Relaxed surfaces of NbPd3 (I4/mmm)

Miller indices refer to the conventional cell with roughly a = 3.9 Å, c = 8.0 Å. A slab's termination, or an adsorbate's site, needn't be the most stable one. Unless it was free, the lattice is the bulk crystal's, which may come from another functional.

A (112) slab (7 Nb and 21 Pd atoms), relaxed in r2SCAN:
28
Lattice="4.8698 0 0 0 5.5165 0 0 0 28.4189" pbc="T T F"
Pd 4.855 2.758 7.331
Pd 2.471 1.395 7.403
Pd 2.471 4.121 7.403
Nb 0.004 0 7.574
Nb 3.331 2.758 9.561
Pd 3.296 0 9.667
Pd 0.864 1.385 9.681
Pd 0.864 4.131 9.681
Pd 4.176 1.384 11.935
Pd 1.746 2.758 11.943
Pd 4.176 4.133 11.935
Nb 1.738 0 11.962
Pd 0.183 0 14.209
Pd 2.618 1.38 14.209
Nb 0.183 2.758 14.209
Pd 2.618 4.136 14.209
Nb 3.498 0 16.456
Pd 1.06 1.384 16.484
Pd 3.49 2.758 16.476
Pd 1.06 4.133 16.484
Pd 4.372 1.385 18.738
Pd 4.372 4.131 18.738
Pd 1.94 0 18.752
Nb 1.905 2.758 18.858
Nb 0.362 0 20.844
Pd 2.765 1.395 21.016
Pd 2.765 4.121 21.016
Pd 0.381 2.758 21.088

A (001) slab (4 Nb and 12 Pd atoms), relaxed in r2SCAN with the first 8 atoms held:
16
Lattice="3.9007 0 0 0 3.9007 0 0 0 28.8269" pbc="T T F"
Pd 0 0 11.403
Nb 1.95 1.95 11.403
Pd 1.95 0 13.41
Pd 0 1.95 13.41
Nb 0 0 15.417
Pd 1.95 1.95 15.417
Pd 1.95 0 17.423
Pd 0 1.95 17.423
Nb 0 0 7.425
Pd 1.95 1.95 7.391
Pd 1.95 0 9.383
Pd 0 1.95 9.383
Nb 1.95 1.95 19.429
Pd 0 0 19.452
Pd 1.95 0 21.31
Pd 0 1.95 21.31

A (114) slab (14 Nb and 42 Pd atoms), relaxed in r2SCAN:
56
Lattice="5.5165 0 0 0 13.6439 0 0 0 26.1388" pbc="T T F"
Pd 2.758 13.597 7.499
Nb 0 0.127 7.659
Pd 1.398 2.334 8.235
Pd 4.119 2.334 8.235
Pd 1.369 9.293 8.323
Pd 4.147 9.293 8.323
Pd 0 11.555 8.812
Pd 2.758 4.592 8.939
Nb 2.758 11.442 9.025
Nb 0 4.565 9.16
Pd 1.387 6.887 9.803
Pd 4.13 6.887 9.803
Pd 1.385 0.074 9.909
Pd 4.132 0.074 9.909
Pd 0 2.358 10.645
Nb 2.758 2.442 10.587
Pd 2.758 9.12 10.647
Nb 0 9.161 10.595
Pd 1.384 4.66 11.436
Pd 4.132 4.66 11.436
Pd 1.381 11.463 11.43
Pd 4.135 11.463 11.43
Pd 0 6.956 12.242
Nb 2.758 6.976 12.242
Nb 0 0.116 12.303
Pd 2.758 0.119 12.291
Pd 1.388 2.426 13.069
Pd 4.128 2.426 13.069
Pd 1.375 9.248 13.069
Pd 4.142 9.248 13.069
Nb 0 4.737 13.836
Pd 2.758 4.734 13.848
Pd 0 11.541 13.897
Nb 2.758 11.521 13.897
Pd 1.384 0.193 14.703
Pd 4.132 0.193 14.703
Pd 1.381 7.034 14.709
Pd 4.135 7.034 14.709
Pd 0 2.495 15.494
Nb 0 9.336 15.544
Pd 2.758 9.377 15.492
Nb 2.758 2.411 15.551
Pd 1.385 4.779 16.229
Pd 4.132 4.779 16.229
Pd 1.387 11.609 16.336
Pd 4.13 11.609 16.336
Nb 0 0.288 16.979
Nb 2.758 7.055 17.114
Pd 2.758 0.261 17.2
Pd 0 6.942 17.327
Pd 1.369 9.203 17.816
Pd 4.147 9.203 17.816
Pd 1.398 2.519 17.903
Pd 4.119 2.519 17.903
Nb 0 4.726 18.48
Pd 2.758 4.899 18.64

A (111) slab (16 Nb and 48 Pd atoms), relaxed in r2SCAN:
64
Lattice="5.5165 0 0 0 16.9749 0 0 0 25.2141" pbc="T T F"
Pd 2.758 16.899 7.407
Nb 0 16.879 7.662
Pd 1.393 14.639 8.084
Pd 4.124 14.639 8.084
Pd 1.376 6.083 8.155
Pd 4.141 6.083 8.155
Pd 0 3.764 8.62
Pd 2.758 12.259 8.639
Nb 2.758 3.823 8.88
Nb 0 12.327 8.885
Pd 1.383 1.47 9.276
Pd 4.133 1.47 9.276
Pd 1.382 9.99 9.309
Pd 4.135 9.99 9.309
Pd 2.758 7.658 9.908
Nb 2.758 16.097 9.929
Nb 0 7.598 10.048
Pd 0 16.053 10.05
Pd 1.377 5.233 10.686
Pd 4.139 5.233 10.686
Pd 1.386 13.716 10.698
Pd 4.131 13.716 10.698
Nb 0 2.892 11.204
Nb 2.758 11.357 11.169
Pd 2.758 2.884 11.329
Pd 0 11.366 11.31
Pd 1.386 0.55 11.947
Pd 4.131 0.55 11.947
Pd 1.379 9.05 11.94
Pd 4.138 9.05 11.94
Nb 2.758 6.746 12.495
Pd 0 6.704 12.585
Pd 2.758 15.173 12.629
Nb 0 15.131 12.719
Pd 1.372 4.352 13.267
Pd 4.144 4.352 13.267
Pd 1.38 12.827 13.275
Pd 4.137 12.827 13.275
Pd 0 2.018 13.885
Pd 2.758 10.511 13.904
Nb 2.758 2.01 14.01
Nb 0 10.52 14.045
Pd 1.372 8.161 14.516
Pd 4.144 8.161 14.516
Pd 1.381 16.644 14.528
Pd 4.136 16.644 14.528
Pd 2.758 5.824 15.164
Nb 2.758 14.279 15.166
Nb 0 5.779 15.286
Pd 0 14.219 15.307
Pd 1.375 3.432 15.938
Pd 4.142 3.432 15.938
Pd 1.376 11.887 15.905
Pd 4.14 11.887 15.905
Nb 0 1.079 16.334
Nb 2.758 9.549 16.329
Pd 2.758 1.138 16.594
Pd 0 9.618 16.575
Pd 1.365 7.238 17.13
Pd 4.151 7.238 17.13
Pd 1.383 15.794 17.059
Pd 4.134 15.794 17.059
Nb 2.758 4.998 17.552
Pd 0 4.977 17.807
